Relaxed surfaces of In2MnAg5 (Pmm2)

Miller indices refer to the conventional cell with roughly a = 5.9 Å, b = 4.8 Å, c = 5.1 Å. A slab's termination, or an adsorbate's site, needn't be the most stable one. Unless it was free, the lattice is the bulk crystal's, which may come from another functional.

A (001) slab (15 Ag, 6 In and 3 Mn atoms, net moment 12.8 μB), relaxed in r2SCAN with the first 8 atoms held:
24
Lattice="4.8046 0 0 0 5.9976 0 0 0 27.7372" pbc="T T F"
In 2.402 2.999 12.242
Ag 2.402 0 12.272
Ag 0 1.526 13.008
Ag 0 4.472 13.008
Ag 2.402 1.52 14.764
Ag 2.402 4.478 14.764
In 0 0 15.496
Mn 0 2.999 15.486
In 2.402 2.999 7.142
Ag 2.402 0 7.31
Ag 0 1.529 7.916
Ag 0 4.468 7.916
Ag 2.402 1.533 9.734
Ag 2.402 4.465 9.734
In 0 0 10.443
Mn 0 2.999 10.432
Ag 2.402 0 17.352
In 2.402 2.999 17.356
Ag 0 1.502 18.005
Ag 0 4.496 18.005
Ag 2.402 1.505 19.932
Ag 2.402 4.492 19.932
Mn 0 2.999 20.373
In 0 0 20.562

A (001) slab (15 Ag, 6 In and 3 Mn atoms, net moment 12.8 μB), relaxed in r2SCAN with the first 8 atoms held:
24
Lattice="4.8046 0 0 0 5.9976 0 0 0 27.7686" pbc="T T F"
Ag 2.402 1.52 12.242
Ag 2.402 4.478 12.242
In 0 0 12.973
Mn 0 2.999 12.963
Ag 2.402 0 14.791
In 2.402 2.999 14.761
Ag 0 1.526 15.527
Ag 0 4.472 15.527
Ag 2.402 1.533 7.294
Ag 2.402 4.465 7.294
In 0 0 7.637
Mn 0 2.999 7.86
In 2.402 2.999 9.748
Ag 2.402 0 9.766
Ag 0 1.501 10.439
Ag 0 4.497 10.439
Ag 2.402 1.548 17.323
Ag 2.402 4.45 17.323
In 0 0 17.985
Mn 0 2.999 18.014
Ag 2.402 0 19.896
In 2.402 2.999 20.028
Ag 0 1.499 20.442
Ag 0 4.499 20.442

A (010) slab (15 Ag, 6 In and 3 Mn atoms, net moment 13.1 μB), relaxed in r2SCAN with the first 8 atoms held:
24
Lattice="5.0416 0 0 0 5.9976 0 0 0 26.4114" pbc="T T F"
Ag 1.753 0 12.005
Ag 4.245 1.52 12.005
In 1.723 2.999 12.005
Ag 4.245 4.478 12.005
In 4.977 0 14.407
Ag 2.489 1.526 14.407
Mn 4.967 2.999 14.407
Ag 2.489 4.472 14.407
In 1.765 2.999 6.991
Ag 1.779 0 7.217
Ag 4.279 1.524 7.218
Ag 4.279 4.474 7.218
In 4.97 0 9.6
Ag 2.473 1.549 9.595
Mn 4.966 2.999 9.586
Ag 2.473 4.448 9.595
Ag 1.734 0 16.788
Ag 4.251 1.497 16.824
In 1.729 2.999 16.831
Ag 4.251 4.501 16.824
Ag 2.453 1.505 19.207
Mn 4.943 2.999 19.227
Ag 2.453 4.492 19.207
In 4.963 0 19.417

A (201) slab (20 Ag, 8 In and 4 Mn atoms, net moment 17.6 μB), relaxed in r2SCAN with the first 16 atoms held:
32
Lattice="4.8046 0 0 0 11.7321 0 0 0 23.0703" pbc="T T F"
In 0 1.211 9.783
Ag 0 4.186 9.777
Mn 0 7.069 9.778
Ag 0 10.025 9.823
Ag 2.402 2.773 10.712
Ag 2.402 5.692 10.68
In 2.402 8.614 10.697
Ag 2.402 11.537 10.716
Ag 0 2.626 12.4
In 0 5.544 12.361
Ag 0 8.519 12.355
Mn 0 11.402 12.356
In 2.402 1.214 13.274
Ag 2.402 4.138 13.293
Ag 2.402 7.106 13.29
Ag 2.402 10.025 13.257
In 0 8.647 7.235
Mn 0 2.721 7.346
Ag 0 11.544 7.323
Ag 0 5.735 7.375
In 2.402 4.265 7.833
Ag 2.402 1.322 7.987
Ag 2.402 10.134 8.026
Ag 2.402 7.18 8.081
Ag 0 1.156 14.996
Mn 0 4.032 14.987
Ag 0 6.967 15.082
In 0 9.927 15.17
Ag 2.402 8.496 15.745
Ag 2.402 2.665 15.754
Ag 2.402 11.471 15.758
In 2.402 5.582 15.873

A (101) slab (15 Ag, 6 In and 3 Mn atoms, net moment 13.1 μB), relaxed in r2SCAN with the first 10 atoms held:
24
Lattice="4.8046 0 0 0 7.8351 0 0 0 25.4471" pbc="T T F"
Ag 2.402 4.372 10.529
Mn 0 0.9 11.059
Ag 2.402 7.139 11.458
Ag 0 3.677 12.074
In 2.402 2.057 12.435
In 0 6.446 12.997
Ag 2.402 4.812 13.414
Ag 0 1.422 13.969
Ag 2.402 7.616 14.388
Mn 0 4.144 14.918
Mn 0 5.412 7.439
Ag 2.402 3.964 7.73
In 2.402 6.753 8.203
Ag 0 0.317 8.366
In 0 3.094 9.038
Ag 2.402 1.51 9.495
Ag 0 5.943 10.21
Ag 2.402 2.571 15.232
Ag 0 6.944 15.989
In 2.402 5.361 16.373
In 0 1.764 17.077
Ag 2.402 0.277 17.179
Ag 0 4.543 17.666
Ag 2.402 3.014 18.034
